Relaxed structures: P4/mbm Mo3B2(201) on R-3m B6P(10-11)

1 cell of Mo3B2(201) on 2 of B6P(10-11), with [010] along [1-210]; the film is strained by −0.6% and −1.1% in the plane and +0.7% along its normal. The learned potential PET-MAD placed the film on the substrate, for up to three pairs of terminations. DFT then relaxed up to 6 Å on each side of the interface, with the rest of the substrate held and the rest of the film rigid, and the same atoms of each slab alone.

The interface (120 B, 36 Mo and 16 P atoms), relaxed in r2SCAN+rVV10:
172
Lattice="-3.4073 4.905 0 -7.0609 -4.905 0 0 0 44.8" pbc="T T F"
P -6.013 -0.545 6.797
P -4.186 4.36 6.797
B -8.741 -2.436 7.586
B -3.507 -2.436 7.586
B -8.269 1.526 7.643
B -3.035 1.526 7.643
B -5.042 -1.701 7.996
B -6.76 0.77 7.994
B -1.526 0.77 7.994
B -3.215 3.204 7.996
B -5.945 -2.987 8.94
B -7.638 -2.868 8.868
B -8.76 -1.252 8.868
B -3.526 -1.252 8.868
B -8.285 0.376 8.941
B -3.051 0.376 8.941
B -4.118 1.918 8.94
B -5.811 2.037 8.868
B -4.987 -1.753 9.775
B -6.792 0.843 9.774
B -1.558 0.843 9.774
B -3.161 3.152 9.775
B -8.653 -2.376 10.238
B -3.419 -2.375 10.238
B -4.878 -3.388 10.422
B -3.051 1.517 10.422
P -5.971 -0.512 10.828
P -0.737 -0.512 10.828
P -7.657 -1.683 11.714
P -2.422 -1.683 11.714
B -5.337 -3.707 12.086
B -3.51 1.198 12.086
B -6.808 -4.729 12.294
B -4.981 0.176 12.294
B -6.832 -3.048 12.762
B -8.648 -0.434 12.762
B -3.414 -0.434 12.762
B -5.005 1.857 12.762
B -5.337 -2.566 13.573
B -7.674 0.799 13.573
B -2.44 0.799 13.573
B -3.51 2.339 13.573
B -4.885 -0.899 13.695
B -5.955 0.641 13.695
B -0.721 0.641 13.695
B -3.058 4.006 13.695
B -6.808 -3.031 14.507
B -8.624 -0.417 14.507
B -3.39 -0.417 14.507
B -4.981 1.874 14.507
B -5.241 -3.641 14.975
B -3.414 1.264 14.975
B -6.712 -4.663 15.182
B -4.885 0.242 15.182
P -7.799 -1.782 15.554
P -2.565 -1.782 15.554
P -4.249 -2.952 16.452
P -2.422 1.953 16.452
B -5.337 -0.071 16.824
B -0.103 -0.071 16.824
B -6.808 -1.093 17.032
B -1.574 -1.093 17.032
B -5.241 -1.703 17.5
B -6.832 0.588 17.5
B -1.598 0.588 17.5
B -3.414 3.202 17.5
B -7.163 -3.835 18.311
B -9.501 -0.47 18.311
B -4.267 -0.47 18.311
B -5.337 1.07 18.311
B -6.712 -2.168 18.433
B -7.782 -0.628 18.433
B -2.548 -0.628 18.433
B -4.885 2.737 18.433
B -5.216 -1.686 19.245
B -6.808 0.605 19.245
B -1.574 0.605 19.245
B -3.39 3.219 19.245
B -5.241 -0.005 19.713
B -0.007 -0.005 19.713
B -6.712 -1.027 19.921
B -1.478 -1.027 19.921
P -4.393 -3.047 20.286
P -2.561 1.853 20.286
P -6.086 -4.205 21.19
P -4.236 0.668 21.189
B -7.177 -1.322 21.576
B -5.324 3.544 21.575
B -8.638 -2.367 21.763
B -6.812 2.539 21.762
B -8.691 -0.683 22.216
B -5.252 1.902 22.216
B -7.06 -2.942 22.252
B -3.394 -0.686 22.251
B -6.114 -1.68 23.099
B -7.214 -0.192 23.065
B -1.881 -0.24 23.098
B -6.737 1.447 23.135
B -2.575 2.99 23.135
B -4.277 3.115 23.065
B -4.387 -1.877 23.165
B -1.461 1.447 23.166
B -7.068 -2.886 23.983
B -8.713 -0.655 23.958
B -3.344 -0.713 23.983
B -5.234 1.873 23.958
B -7.138 -1.187 24.545
B -5.184 3.534 24.545
B -8.634 -2.331 24.585
B -6.778 2.531 24.585
P -6.071 -4.111 25.006
P -4.144 0.65 25.006
B -6.454 -0.362 26.112
B -4.17 3.887 26.112
Mo -8.52 -1.039 26.542
Mo -5.528 2.188 26.542
Mo -8.038 1.662 26.699
Mo -2.829 1.697 26.699
Mo -7.281 -3.919 27.192
Mo -4.386 -0.551 27.192
B -6.413 -1.716 27.255
B -2.02 -0.506 27.255
B -9.025 0.178 28.467
B -4.564 1.29 28.468
Mo -6.709 0.263 28.61
Mo -3.676 3.43 28.61
Mo -8.095 -1.983 28.939
Mo -6.264 2.916 28.939
Mo -5.474 -2.542 29.263
Mo -2.466 0.662 29.263
B -7.15 -4.159 29.434
B -4.567 -0.344 29.433
B -7.189 1.454 30.625
B -2.727 2.566 30.625
Mo -8.884 -0.144 30.799
Mo -4.815 1.534 30.8
Mo -6.248 -0.701 31.113
Mo -4.417 4.199 31.113
Mo -7.679 -2.95 31.459
Mo -3.616 -1.259 31.459
B -5.3 -2.864 31.61
B -2.707 0.936 31.611
B -7.932 -1.054 32.814
B -5.337 2.745 32.814
Mo -7.024 1.139 32.966
Mo -2.957 2.829 32.966
Mo -6.216 -4.319 33.293
Mo -4.389 0.587 33.294
Mo -5.822 -1.654 33.628
Mo -1.755 0.027 33.626
B -7.923 -2.67 33.794
B -3.44 -1.59 33.793
B -6.069 0.244 35.005
B -3.47 4.037 35.004
Mo -8.167 -0.773 35.162
Mo -5.154 2.426 35.158
Mo -4.365 -3.029 35.523
Mo -2.534 1.87 35.525
Mo -6.956 -3.551 35.762
Mo -3.929 -0.375 35.762
B -6.07 -1.371 35.934
B -1.576 -0.306 35.932
Mo -6.26 0.465 37.262
Mo -3.331 3.783 37.262
B -8.667 0.426 37.423
B -4.209 1.544 37.43
Mo -7.742 -1.776 37.631
Mo -2.54 -1.728 37.631
Mo -5.146 -2.181 37.81
Mo -2.015 0.845 37.808
B -6.779 -3.843 38.058
B -4.139 -0.106 38.062

The strained slab of P4/mbm Mo3B2(201) alone (24 B and 36 Mo atoms), relaxed in r2SCAN+rVV10:
60
Lattice="-3.4073 4.905 0 -7.0609 -4.905 0 0 0 25.6" pbc="T T F"
B -6.514 -0.045 6.962
B -3.893 3.716 6.962
Mo -8.651 -0.97 7.219
Mo -5.505 2.036 7.218
Mo -8.117 1.621 7.351
Mo -2.891 1.632 7.351
B -6.465 -1.685 7.549
B -2.005 -0.571 7.548
Mo -7.334 -3.907 7.742
Mo -4.39 -0.61 7.742
B -9.087 0.167 9.086
B -4.592 1.231 9.086
Mo -6.744 0.256 9.276
Mo -3.69 3.395 9.277
Mo -8.115 -2.002 9.497
Mo -6.285 2.899 9.497
Mo -5.51 -2.58 9.85
Mo -2.511 0.636 9.85
B -7.199 -4.19 10.007
B -4.608 -0.384 10.007
B -7.222 1.449 11.22
B -2.74 2.531 11.22
Mo -8.912 -0.175 11.395
Mo -4.852 1.514 11.397
Mo -6.277 -0.73 11.724
Mo -4.45 4.177 11.724
Mo -7.705 -2.971 12.048
Mo -3.642 -1.281 12.047
B -5.326 -2.886 12.198
B -2.733 0.915 12.2
B -7.958 -1.076 13.403
B -5.363 2.723 13.403
Mo -7.05 1.118 13.555
Mo -2.983 2.807 13.555
Mo -9.649 0.565 13.882
Mo -4.415 0.565 13.883
Mo -5.848 -1.676 14.216
Mo -1.781 0.006 14.215
B -7.949 -2.692 14.383
B -3.466 -1.612 14.382
B -6.095 0.222 15.594
B -3.496 4.015 15.593
Mo -5.179 2.404 15.747
Mo -8.193 -0.795 15.751
Mo -4.391 -3.051 16.112
Mo -2.56 1.848 16.114
Mo -6.982 -3.572 16.35
Mo -3.954 -0.397 16.351
B -6.096 -1.392 16.523
B -1.602 -0.327 16.52
Mo -6.286 0.443 17.851
Mo -3.357 3.761 17.851
B -8.693 0.404 18.012
B -4.235 1.522 18.019
Mo -7.768 -1.797 18.22
Mo -2.566 -1.75 18.219
Mo -5.172 -2.203 18.399
Mo -2.041 0.824 18.397
B -6.804 -3.864 18.647
B -4.165 -0.128 18.651
